Relaxed structures: amorphous Al67Y33 oxide

A learned potential made each cell by melting and quenching, and DFT then relaxed it at 0 K.

A cell of the glass, with its volume free (Al27O60Y13), relaxed in r2SCAN+rVV10:
100
Lattice="10.6189 0 0 0 10.6189 0 0 0 10.6189" pbc="T T T"
Al 1.436 10.132 0.108
O 6.057 10.035 0.217
O 2.097 1.277 0.308
O 4.461 4.899 0.308
Y 6.561 6.412 0.341
Y 10.451 2.183 0.673
Y 8.445 9.594 0.721
O 1.996 6.421 0.761
Al 6.886 3.182 0.949
O 8.128 1.887 0.962
Y 3.215 2.984 1.249
O 5.406 2.21 1.325
O 4.84 7.323 1.341
O 1.063 3.961 1.407
Al 3.624 6.107 1.35
O 7.255 4.791 1.52
Al 5.753 0.503 1.592
O 7.424 7.847 1.809
O 1.569 9.881 1.964
O 9.882 8.623 2.293
O 4.473 10.256 2.393
O 7.194 0.041 2.549
O 10.003 1.485 2.696
O 3.359 4.958 2.687
Al 8.203 1.512 2.789
Al 2.871 0.077 2.88
Y 0.748 5.395 2.989
O 9.164 5.873 3.016
Al 8.697 7.557 2.977
Y 5.702 8.45 3.051
O 2.914 1.857 3.233
O 7.41 3.036 3.257
Al 7.689 4.83 3.28
Al 0.713 8.972 3.296
O 6.237 5.908 3.733
Al 4.509 5.548 3.902
O 3.933 7.211 3.935
O 1.037 7.341 4.012
Al 10.241 1.008 4.331
O 2.477 9.723 4.311
O 7.817 8.092 4.434
O 10.464 9.891 4.606
O 8.514 1.123 4.721
Al 3.745 2.429 4.688
O 0.066 4.227 4.655
O 5.069 1.357 4.936
O 4.62 4.044 4.883
Al 3.446 8.423 5.084
O 8.045 4.724 5.209
O 5.085 9.072 5.333
O 0.751 1.628 5.434
Y 6.899 2.488 5.378
Al 1.269 6.796 5.719
Al 1.111 3.33 5.788
O 2.196 5.301 5.774
Y 6.943 6.561 5.811
Y 8.403 9.719 5.83
Al 5.035 0.033 6.127
O 2.807 2.904 6.13
Al 9.627 4.893 6.06
O 10.249 6.553 6.347
Al 3.727 4.637 6.391
O 4.769 6.274 6.446
O 2.269 8.088 6.383
Y 1.399 10.27 6.442
O 6.665 0.33 6.783
O 3.482 0.235 6.903
O 0.048 3.797 7.103
O 7.729 8.055 7.194
O 6.572 3.118 7.325
O 10.011 9.641 7.382
O 8.522 4.924 7.843
O 4.166 4.042 7.973
Al 4.8 7.055 8.048
O 1.043 0.821 8.317
Y 2.919 1.885 8.428
Al 9.588 3.57 8.446
Al 6.849 4.456 8.383
Y 9.866 7.484 8.43
O 9.09 1.896 8.511
O 5.389 8.652 8.63
Al 9.935 0.303 8.708
O 6.091 6.014 8.701
Al 7.188 8.768 8.689
Y 6.824 1.448 8.822
O 3.403 6.646 9.014
O 8.108 10.224 9.1
O 4.66 0.894 9.244
O 0.807 6.196 9.202
Al 3.681 4.907 9.365
O 6.849 3.523 9.84
O 2.344 3.848 9.783
O 0.659 8.67 9.786
Al 4.59 9.831 9.802
Al 1.996 7.509 9.873
O 8.074 7.764 9.863
O 10.133 3.969 10.025
O 3.002 9.181 10.184
Al 0.996 4.881 10.386
O 10.27 0.15 10.521

A cell of the glass, with its volume free (Al27O60Y13), relaxed in r2SCAN+rVV10:
100
Lattice="10.6696 0 0 0 10.6696 0 0 0 10.6696" pbc="T T T"
Al 5.86 6.619 0.018
Y 10.557 10.086 0.089
O 6.386 10.191 0.059
Y 6.931 1.742 0.212
O 1.194 4.905 0.511
O 6.825 5.264 0.521
O 3.378 0.444 0.57
O 0.173 2.02 0.711
O 4.993 2.786 0.734
O 8.004 8.335 0.825
Al 1.469 6.887 0.962
Al 9.227 7.111 0.973
O 5.462 7.839 1.228
O 0.06 7.959 1.157
O 2.851 8.023 1.25
Al 0.797 3.405 1.521
O 8.411 0.248 1.626
Al 3.745 1.783 1.616
Al 7.119 9.613 1.609
O 2.52 3.046 1.791
Al 4.119 7.283 2.219
O 0.465 10.31 2.241
O 4.012 5.532 2.283
Y 5.826 4.265 2.405
O 9.039 6.272 2.534
O 1.411 6.416 2.772
Al 9.642 0.202 2.928
O 7.072 2.524 2.899
O 0.143 4.047 3.047
O 6.118 10.09 2.975
O 4.534 1.651 3.124
Al 10.528 5.756 3.319
Y 0.906 8.651 3.619
Al 6.218 1.12 3.658
Y 2.447 4.455 3.774
O 4.398 8.034 3.786
O 9.248 9.373 3.93
O 10.13 1.408 4.143
O 6.585 5.424 4.072
O 2.185 2.302 4.548
O 4.448 3.788 4.478
Y 8.132 6.915 4.516
Al 5.32 9.471 4.542
Y 8.555 2.941 4.71
O 10.409 6.855 4.736
O 7.595 0.875 4.796
Al 3.919 2.027 4.883
Al 0.992 1.103 4.995
O 1.679 10.164 5.006
O 5.115 0.556 5.102
O 6.89 8.789 5.217
Al 8.231 10.004 5.238
Al 5.612 4.733 5.395
Al 3.904 7.419 5.378
O 2.229 7.46 5.517
O 8.764 4.988 5.587
O 1.533 4.915 5.7
O 4.951 6.211 6.118
O 4.426 8.973 6.085
O 6.476 3.46 6.205
Al 0.834 6.547 6.198
O 3.741 2.17 6.66
O 9.183 10.123 6.717
O 0.674 1.336 6.762
O 8.761 2.358 6.905
O 8.347 7.334 6.954
O 0.492 8.235 7.095
Y 2.279 9.477 7.141
Al 8.934 5.643 7.191
Y 1.88 3.274 7.274
Y 6.013 7.938 7.326
Y 5.408 0.883 7.385
Al 9.734 1.007 7.438
Al 7.411 3.198 7.647
Al 9.538 8.576 7.595
O 10.581 5.88 7.661
O 6.702 9.805 8.112
O 7.871 4.78 8.348
O 3.713 8.041 8.406
O 2.42 5.04 8.535
O 3.922 0.009 8.635
O 6.523 2.205 8.772
O 0.087 3.689 8.937
Al 3.017 6.598 9.02
O 9.604 0.984 9.191
O 2.592 2.476 9.317
O 9.167 8.939 9.263
O 1.496 10.236 9.327
Al 0.513 5.405 9.356
O 6.523 7.566 9.41
Al 2.693 0.811 9.613
Al 7.438 9.093 9.634
O 1.486 6.947 9.827
Al 10.021 2.503 9.937
Al 8.163 4.83 10.119
O 4.32 6.024 10.094
O 9.49 5.943 10.31
Y 4.199 9.208 10.388
Y 3.296 4.093 10.502
O 8.511 3.195 10.573

A cell of the glass, with its volume free (Al27O60Y13), relaxed in r2SCAN+rVV10:
100
Lattice="10.7556 0 0 0 10.7556 0 0 0 10.7556" pbc="T T T"
Y 1.392 4.881 0.329
O 9.919 10.664 0.43
O 2.692 10.204 0.487
Al 2.224 1.091 0.593
O 3.786 1.898 0.755
O 1.697 6.769 1.305
O 7.106 3.935 1.525
O 9.465 7.649 1.475
Y 4.719 10.019 1.472
O 6.948 0.118 1.563
O 9.959 3.43 1.565
O 4.388 5.898 1.597
Y 8.142 2.097 1.676
Y 8.841 5.405 1.741
O 1.143 1.205 1.993
Al 10.649 10.657 2.002
O 1.948 3.711 2.072
Al 5.811 4.911 2.216
Al 0.522 2.819 2.514
Al 2.98 6.635 2.529
O 3.49 8.342 2.649
O 6.932 6.228 2.668
O 0.641 9.253 2.695
Al 10.415 7.777 2.935
O 9.504 0.66 3.093
Y 3.536 2.431 3.167
O 4.643 0.562 3.289
O 10.347 6.022 3.291
O 4.981 4.013 3.461
O 5.89 8.946 3.478
Y 6.665 0.223 3.87
O 7.791 2.236 3.926
Al 6.503 7.339 3.901
O 2.545 6.021 4.1
O 0.133 2.749 4.22
Al 4.231 8.494 4.22
O 2.184 1.091 4.644
Al 9.477 1.683 4.597
O 10.084 8.362 4.623
O 5.012 7.009 4.764
Y 1.047 10.008 4.888
Y 0.617 5.886 5.243
O 7.69 7.265 5.157
O 3.158 3.218 5.345
Y 4.327 5.047 5.402
Al 1.421 2.645 5.546
Al 7.206 2.851 5.503
O 3.144 9.044 5.476
O 6.723 4.518 5.649
Al 8.695 8.637 5.646
O 7.497 9.952 5.693
O 10.061 0.382 5.751
O 6.059 1.518 5.867
O 8.837 2.503 6.147
Al 7.745 5.827 6.215
O 0.787 4.105 6.373
Y 3.711 1.246 6.451
O 9.455 5.728 6.46
O 0.981 8.867 6.883
O 1.544 1.622 7.016
O 2.494 6.438 6.99
Al 2.622 8.22 6.984
Al 6.581 10.753 7.002
Al 9.477 1.17 7.258
O 9.028 8.352 7.36
O 4.889 10.49 7.369
O 4.604 4.802 7.748
O 6.946 6.367 7.705
O 7.703 0.979 7.975
Y 10.066 4.461 8.055
Al 10.505 9.024 8.096
Al 3.016 5.335 8.304
O 7.841 4.034 8.371
Al 7.624 7.817 8.364
O 6.613 9.232 8.423
O 10.196 2.336 8.47
O 3.308 8.742 8.496
O 9.995 10.639 8.534
Al 1.718 2.378 8.579
O 3.432 1.886 8.678
Al 6.202 4.841 8.657
O 1.72 4.171 8.901
Al 4.87 9.505 8.919
Al 7.507 2.445 8.995
O 5.894 2.886 9.465
O 0.31 8.175 9.545
Al 10.189 1.113 9.862
Al 4.643 1.773 9.93
O 3.163 6.127 9.894
O 8.329 8.062 9.928
O 5.337 0.111 10.057
O 1.126 1.685 10.13
O 6.094 5.696 10.161
O 8.453 1.692 10.279
Y 7.696 10.223 10.33
O 10.097 5.653 10.38
Al 9.819 7.416 10.539
Y 2.307 8.279 10.488
O 4.774 8.321 10.589
Al 4.742 6.538 10.709

A cell of the glass, with its volume free (Al27O60Y13), relaxed in r2SCAN+rVV10:
100
Lattice="10.5213 0 0 0 10.5213 0 0 0 10.5213" pbc="T T T"
O 3.318 9.892 0.147
O 6.274 10.242 0.101
Al 0.319 8.034 0.297
O 7.474 7.087 0.363
Y 3.577 3.035 0.513
O 4.862 7.839 0.546
Y 5.61 5.724 0.641
O 1.672 1.837 0.655
O 9.394 1.502 0.774
O 1.791 7.107 0.884
Y 8.876 5.327 1.04
O 0.622 9.861 0.963
Al 4.797 10.472 1.064
Al 3.267 8.047 1.264
Al 2.149 0.214 1.577
O 7.065 2.035 1.885
O 5.048 3.917 1.906
Y 7.253 8.798 1.881
O 3.782 1.152 2.007
O 2.415 4.273 2.036
O 9.953 7.865 2.052
Y 0.612 3.055 2.197
Al 1.895 5.943 2.242
Al 8.606 1.374 2.334
O 7.298 4.953 2.443
O 0.076 5.32 2.399
O 3.753 6.605 2.447
O 2.632 9.169 2.477
O 5.439 9.888 2.609
Al 10.399 9.6 2.716
O 8.728 10.219 2.744
Al 6.477 3.373 2.879
O 0.973 0.634 3.102
O 6.58 7.259 3.272
O 9.429 2.481 3.433
Al 10.346 6.84 3.514
Y 3.763 3.947 3.729
Al 4.938 6.953 3.701
Al 4.745 0.594 3.759
O 1.57 6.623 3.892
O 5.271 2.382 3.978
Al 7.245 5.727 4.193
O 0.09 8.773 4.342
O 1.913 2.943 4.399
O 5.258 5.347 4.447
O 8.951 6.377 4.422
O 7.415 3.746 4.543
Y 2.503 8.598 4.605
O 3.18 0.255 4.68
Al 1.7 1.203 4.667
Al 9.055 3.212 4.985
O 4.349 7.709 5.139
O 5.77 0.189 5.174
O 10.061 4.439 5.728
Y 6.477 2.214 5.97
O 7.197 6.011 6.052
Al 10.352 8.826 6.09
Al 9.013 5.907 6.247
O 0.896 1.366 6.251
O 8.674 2.058 6.255
Y 1.424 3.57 6.582
Y 5.016 6.169 6.614
Al 4.966 0.097 6.713
O 1.534 8.832 6.659
O 10.167 7.207 6.801
O 9.42 10.087 6.813
O 4.228 1.694 6.893
O 3.586 4.408 7.103
Al 9.934 1.354 7.391
O 6.484 0.419 7.624
O 6.058 3.643 7.661
O 4.224 9.415 7.687
Al 1.314 7.278 7.76
Al 7.978 10.098 7.815
O 3.118 6.888 7.884
O 8.709 5.229 7.983
Al 4.348 2.941 8.103
O 10.427 3.041 8.157
O 1.148 5.431 8.163
O 7.601 8.46 8.293
Al 7.046 4.871 8.477
Y 2.303 9.985 8.531
Al 2.911 5.265 8.605
O 5.967 6.278 8.686
O 8.702 0.809 8.884
O 2.491 3.059 8.862
Al 10.172 4.813 8.924
O 0.603 0.794 9.015
O 1.099 8.338 9.181
Y 5.542 8.532 9.154
Al 8.505 7.63 9.54
O 4.966 2.172 9.637
Al 0.917 2.503 9.615
O 9.863 6.514 9.908
O 3.859 5.001 10.03
Y 7.081 1.885 10.065
O 7.332 4.23 10.132
Al 9.909 0.163 10.236
O 9.248 9.031 10.286
O 0.033 3.928 10.476
